Relaxed structures from a DFT study of the gas-phase ligand exchange VOCl3 + Al(CH3)3 → VO(CH3)Cl2 + Al(CH3)2Cl

They can include metastable forms and fragments. Learned potentials proposed many of the starting structures.

A free molecule (1 C, 2 Cl, 3 H, 1 O and 1 V atoms, singlet), relaxed in ωB97X-D3(BJ):
8
pbc="F F F"
V -0.374 -0.642 0.554
C 0.515 0.72 -0.582
H 1.355 0.234 -1.101
H -0.241 1.087 -1.293
H 0.878 1.525 0.074
Cl -0.96 -2.226 -0.761
Cl -1.929 0.383 1.61
O 0.758 -1.081 1.499

The products' complex (1 Al, 3 C, 3 Cl, 9 H, 1 O and 1 V atoms, singlet), relaxed in ωB97X-D3(BJ):
18
pbc="F F F"
V -1.566 1.245 -0.873
Cl -3.377 1.052 0.192
Cl -1.788 1.955 -2.855
Cl -0.523 -0.221 2.284
O -0.653 -0.042 -0.815
Al 0.404 -1.095 0.531
C -0.158 -2.922 0.16
H -1.254 -3.032 0.227
H 0.153 -3.255 -0.845
H 0.281 -3.625 0.888
C -0.474 2.596 0.043
H -1.055 3.53 0.013
H -0.331 2.212 1.066
H 0.481 2.677 -0.498
C 2.183 -0.377 0.17
H 2.926 -0.803 0.868
H 2.226 0.719 0.295
H 2.525 -0.614 -0.852

The reactants' complex (1 Al, 3 C, 3 Cl, 9 H, 1 O and 1 V atoms, singlet), relaxed in ωB97X-D3(BJ):
18
pbc="F F F"
V -1.39 1.464 0.523
Cl -2.843 2.738 1.521
Cl 0.166 3.014 0.604
Cl -2.942 0.513 -0.71
O -0.83 0.281 1.454
Al 0.371 -0.635 0.328
C -0.213 0.917 -1.225
H -0.62 1.736 -1.833
H 0.874 1.097 -1.192
H -0.49 -0.004 -1.768
C 2.201 -0.25 0.826
H 2.902 -0.482 0.006
H 2.506 -0.863 1.691
H 2.34 0.808 1.1
C -0.393 -2.318 -0.246
H -1.466 -2.225 -0.477
H 0.114 -2.71 -1.144
H -0.285 -3.081 0.543
